Relaxed structures: Fm-3m NaF(100) on P4/nmm LaOF(001)

8 cells of NaF(100) on 5 of LaOF(001), with [010] along [120]; the film is strained by −0.2% and −0.2% in the plane and +0.3% along its normal. The learned potential PET-MAD placed the film on the substrate, for up to three pairs of terminations. DFT then relaxed up to 6 Å on each side of the interface, with the rest of the substrate held and the rest of the film rigid, and the same atoms of each slab alone.

The interface (104 F, 40 La, 64 Na and 40 O atoms), relaxed in r2SCAN+rVV10:
248
Lattice="4.0587 8.1174 0 -8.1174 4.0587 0 0 0 53.76" pbc="T T F"
F -8.092 4.056 6.615
F -4.033 4.056 6.615
F 0.025 4.056 6.615
F -4.033 8.115 6.615
F 0.025 8.115 6.615
La -0.001 2.022 7.971
La -4.06 6.081 7.971
La -0.001 6.081 7.971
La -4.06 10.14 7.971
La -0.001 10.14 7.971
O -2.03 2.029 9.125
O -6.089 6.087 9.125
O -2.03 6.087 9.125
O 2.029 6.087 9.125
O -2.03 10.146 9.125
O -0.001 0.001 9.366
O -4.059 4.059 9.366
O -0.001 4.06 9.366
O -4.059 8.118 9.366
O -0.001 8.118 9.366
La -6.094 4.058 10.505
La -2.035 4.058 10.505
La 2.024 4.058 10.505
La -2.035 8.117 10.505
La 2.024 8.117 10.505
F 0 0 12.166
F -2.029 2.029 12.166
F -4.059 4.059 12.166
F 0 4.059 12.166
F -6.088 6.088 12.166
F -2.029 6.088 12.166
F 2.029 6.088 12.166
F -4.059 8.117 12.166
F 0 8.117 12.166
F -2.029 10.147 12.166
La -4.059 2.029 13.81
La 0 2.029 13.81
La -4.059 6.088 13.81
La 0 6.088 13.81
La -4.059 10.147 13.81
O 0 0 15.064
O -2.029 2.029 15.064
O -4.059 4.059 15.064
O 0 4.059 15.064
O -6.088 6.088 15.064
O -2.029 6.088 15.064
O 2.029 6.088 15.064
O -4.059 8.117 15.064
O 0 8.117 15.064
O -2.029 10.147 15.064
La -6.088 4.059 16.319
La -2.029 4.059 16.319
La 2.029 4.059 16.319
La -2.029 8.117 16.319
La 2.029 8.117 16.319
F 0 0 17.963
F -2.029 2.029 17.963
F -4.059 4.059 17.963
F 0 4.059 17.963
F -6.088 6.088 17.963
F -2.029 6.088 17.963
F 2.029 6.088 17.963
F -4.059 8.117 17.963
F 0 8.117 17.963
F -2.029 10.147 17.963
La -4.059 2.029 19.607
La 0 2.029 19.607
La -4.059 6.088 19.607
La 0 6.088 19.607
La -4.059 10.147 19.607
O 0 0 20.861
O -2.029 2.029 20.861
O -4.059 4.059 20.861
O 0 4.059 20.861
O -6.088 6.088 20.861
O -2.029 6.088 20.861
O 2.029 6.088 20.861
O -4.059 8.117 20.861
O 0 8.117 20.861
O -2.029 10.147 20.861
La -6.088 4.059 22.116
La -2.029 4.059 22.116
La 2.029 4.059 22.116
La -2.029 8.117 22.116
La 2.029 8.117 22.116
F 0 0 23.76
F -2.029 2.029 23.76
F -4.059 4.059 23.76
F 0 4.059 23.76
F -6.088 6.088 23.76
F -2.029 6.088 23.76
F 2.029 6.088 23.76
F -4.059 8.117 23.76
F 0 8.117 23.76
F -2.029 10.147 23.76
La -0.051 2.052 25.371
La -4.077 6.067 25.406
La 0.018 6.111 25.407
La -4.01 10.125 25.373
La -4.06 2.03 25.499
O 0 0.002 26.496
O -6.145 6.109 26.53
O 2.086 6.07 26.533
O -2.03 6.09 26.588
O -2.067 2.028 26.708
O -0.019 4.091 26.71
O -4.041 8.088 26.715
O -1.994 10.15 26.709
O -4.076 4.081 26.819
O 0.016 8.097 26.82
La -2.019 4.084 27.898
La 2.025 4.057 27.881
La -6.27 4.208 27.924
La 2.211 7.973 27.926
La -2.042 8.089 27.896
F -0.089 1.582 28.757
F -3.963 10.626 28.77
F 1.115 6.007 29.057
F -5.172 6.173 29.058
F -2.029 6.091 29.348
F -2.536 2.751 30.337
F -1.523 9.453 30.364
Na -0.414 1.62 30.896
F -6.539 4.39 30.946
F 2.479 7.81 30.935
Na -3.635 10.572 30.905
Na -4.519 3.535 31.064
F 0.533 3.63 31.111
Na 1.493 5.683 31.148
Na -5.547 6.512 31.149
F -4.588 8.564 31.113
Na 0.46 8.663 31.066
Na -1.455 4.788 31.164
Na -2.601 7.406 31.167
F -3.589 5.442 31.461
F -0.467 6.753 31.459
F -0.509 1.556 33.312
Na -6.6 4.542 33.316
Na 2.543 7.654 33.318
F -3.549 10.64 33.314
F -4.576 3.454 33.388
Na 0.531 3.586 33.386
Na -4.589 8.607 33.388
F 0.52 8.741 33.387
Na -2.497 2.586 33.47
F -1.502 4.565 33.49
F 1.554 5.627 33.46
F -5.61 6.569 33.461
F -2.555 7.629 33.491
Na -1.56 9.608 33.464
Na -3.565 5.562 33.561
Na -0.492 6.631 33.559
Na -0.491 1.534 35.685
F -2.529 2.552 35.732
Na -4.58 3.544 35.722
F 0.509 3.563 35.722
F -6.599 4.557 35.683
Na 1.538 5.595 35.724
Na -5.596 6.6 35.724
F 2.541 7.639 35.683
F -4.567 8.632 35.722
Na 0.521 8.65 35.721
F -1.529 9.643 35.731
Na -3.567 10.661 35.684
Na -1.505 4.576 35.755
F -3.556 5.572 35.772
F -0.501 6.623 35.771
Na -2.553 7.619 35.755
F -0.507 1.532 38.018
Na -2.537 2.547 38.018
F -4.566 3.562 38.018
Na 0.508 3.562 38.018
Na -6.595 4.576 38.018
F -1.522 4.576 38.018
Na -3.551 5.591 38.018
F 1.522 5.591 38.018
F -5.58 6.606 38.018
Na -0.507 6.606 38.018
F -2.537 7.62 38.018
Na 2.537 7.62 38.018
Na -4.566 8.635 38.018
F 0.508 8.635 38.018
Na -1.522 9.649 38.018
F -3.551 10.664 38.018
Na -0.507 1.532 40.298
F -2.537 2.547 40.298
Na -4.566 3.562 40.298
F 0.508 3.562 40.298
F -6.595 4.576 40.298
Na -1.522 4.576 40.298
F -3.551 5.591 40.298
Na 1.522 5.591 40.298
Na -5.58 6.606 40.298
F -0.507 6.606 40.298
Na -2.537 7.62 40.298
F 2.537 7.62 40.298
F -4.566 8.635 40.298
Na 0.508 8.635 40.298
F -1.522 9.649 40.298
Na -3.551 10.664 40.298
F -0.507 1.532 42.578
Na -2.537 2.547 42.578
F -4.566 3.562 42.578
Na 0.508 3.562 42.578
Na -6.595 4.576 42.578
F -1.522 4.576 42.578
Na -3.551 5.591 42.578
F 1.522 5.591 42.578
F -5.58 6.606 42.578
Na -0.507 6.606 42.578
F -2.537 7.62 42.578
Na 2.537 7.62 42.578
Na -4.566 8.635 42.578
F 0.508 8.635 42.578
Na -1.522 9.649 42.578
F -3.551 10.664 42.578
Na -0.501 1.536 44.874
F -2.53 2.551 44.868
Na -4.56 3.565 44.874
F 0.515 3.566 44.868
F -6.588 4.58 44.868
Na -1.516 4.58 44.874
F -3.544 5.595 44.868
Na 1.528 5.594 44.874
Na -5.574 6.609 44.874
F -0.5 6.61 44.868
Na -2.53 7.624 44.874
F 2.544 7.625 44.868
F -4.559 8.639 44.868
Na 0.514 8.638 44.874
F -1.515 9.654 44.868
Na -3.545 10.668 44.874
Na -2.536 2.545 47.15
Na 0.508 3.56 47.15
Na -6.594 4.575 47.15
Na -3.55 5.589 47.15
Na -0.506 6.604 47.15
Na 2.538 7.619 47.15
Na -4.565 8.633 47.15
Na -1.521 9.648 47.15
F -0.505 1.532 47.186
F -4.564 3.561 47.186
F -1.52 4.576 47.186
F 1.524 5.591 47.186
F -5.579 6.605 47.186
F -2.535 7.62 47.186
F 0.509 8.635 47.186
F -3.549 10.664 47.186

The strained slab of Fm-3m NaF(100) alone (64 F and 64 Na atoms), relaxed in r2SCAN+rVV10:
128
Lattice="4.0587 8.1174 0 -8.1174 4.0587 0 0 0 30.24" pbc="T T F"
Na -0.506 1.528 7.119
F -2.537 2.544 7.103
Na -4.567 3.558 7.118
F 0.508 3.558 7.101
F -6.595 4.572 7.102
Na -1.521 4.573 7.117
F -3.551 5.588 7.101
Na 1.523 5.587 7.117
Na -5.58 6.602 7.119
F -0.507 6.602 7.102
Na -2.537 7.616 7.12
F 2.537 7.617 7.102
F -4.565 8.632 7.104
Na 0.507 8.631 7.119
F -1.522 9.646 7.103
Na -3.551 10.66 7.118
F -0.507 1.53 9.403
Na -2.539 2.545 9.4
F -4.567 3.56 9.404
Na 0.507 3.559 9.398
Na -6.596 4.574 9.4
F -1.522 4.574 9.404
Na -3.552 5.588 9.4
F 1.522 5.589 9.403
F -5.581 6.603 9.404
Na -0.507 6.604 9.402
F -2.537 7.618 9.405
Na 2.535 7.617 9.399
Na -4.566 8.632 9.404
F 0.506 8.633 9.405
Na -1.523 9.647 9.401
F -3.551 10.662 9.405
Na -0.507 1.532 11.695
F -2.537 2.547 11.695
Na -4.567 3.562 11.696
F 0.507 3.561 11.695
F -6.596 4.576 11.696
Na -1.521 4.575 11.696
F -3.552 5.59 11.695
Na 1.522 5.59 11.695
Na -5.582 6.603 11.696
F -0.507 6.605 11.696
Na -2.537 7.619 11.696
F 2.536 7.62 11.695
F -4.567 8.634 11.695
Na 0.507 8.635 11.696
F -1.523 9.649 11.696
Na -3.552 10.664 11.696
F -0.508 1.532 13.986
Na -2.537 2.547 13.986
F -4.566 3.562 13.986
Na 0.507 3.562 13.986
Na -6.596 4.576 13.986
F -1.522 4.576 13.986
Na -3.552 5.591 13.986
F 1.522 5.591 13.986
F -5.581 6.606 13.986
Na -0.508 6.606 13.986
F -2.537 7.62 13.986
Na 2.536 7.62 13.986
Na -4.566 8.635 13.986
F 0.507 8.635 13.986
Na -1.523 9.65 13.986
F -3.552 10.665 13.986
Na -0.508 1.532 16.266
F -2.537 2.547 16.266
Na -4.566 3.562 16.266
F 0.507 3.562 16.266
F -6.596 4.576 16.266
Na -1.522 4.576 16.266
F -3.552 5.591 16.266
Na 1.522 5.591 16.266
Na -5.581 6.606 16.266
F -0.508 6.606 16.266
Na -2.537 7.62 16.266
F 2.536 7.62 16.266
F -4.566 8.635 16.266
Na 0.507 8.635 16.266
F -1.523 9.65 16.266
Na -3.552 10.665 16.266
F -0.508 1.532 18.546
Na -2.537 2.547 18.546
F -4.566 3.562 18.546
Na 0.507 3.562 18.546
Na -6.596 4.576 18.546
F -1.522 4.576 18.546
Na -3.552 5.591 18.546
F 1.522 5.591 18.546
F -5.581 6.606 18.546
Na -0.508 6.606 18.546
F -2.537 7.62 18.546
Na 2.536 7.62 18.546
Na -4.566 8.635 18.546
F 0.507 8.635 18.546
Na -1.523 9.65 18.546
F -3.552 10.665 18.546
Na -0.502 1.536 20.842
F -2.53 2.551 20.836
Na -4.56 3.565 20.842
F 0.514 3.566 20.836
F -6.589 4.581 20.836
Na -1.516 4.58 20.842
F -3.545 5.596 20.836
Na 1.528 5.595 20.842
Na -5.575 6.609 20.842
F -0.501 6.61 20.836
Na -2.531 7.624 20.842
F 2.543 7.625 20.836
F -4.56 8.639 20.836
Na 0.513 8.639 20.842
F -1.516 9.654 20.836
Na -3.546 10.668 20.842
Na -2.536 2.546 23.118
Na 0.508 3.56 23.118
Na -6.595 4.575 23.118
Na -3.551 5.59 23.118
Na -0.507 6.604 23.118
Na 2.537 7.619 23.118
Na -4.566 8.634 23.118
Na -1.522 9.648 23.118
F -0.506 1.532 23.154
F -4.565 3.562 23.154
F -1.521 4.576 23.154
F 1.523 5.591 23.154
F -5.579 6.606 23.154
F -2.535 7.62 23.154
F 0.509 8.635 23.154
F -3.55 10.664 23.154
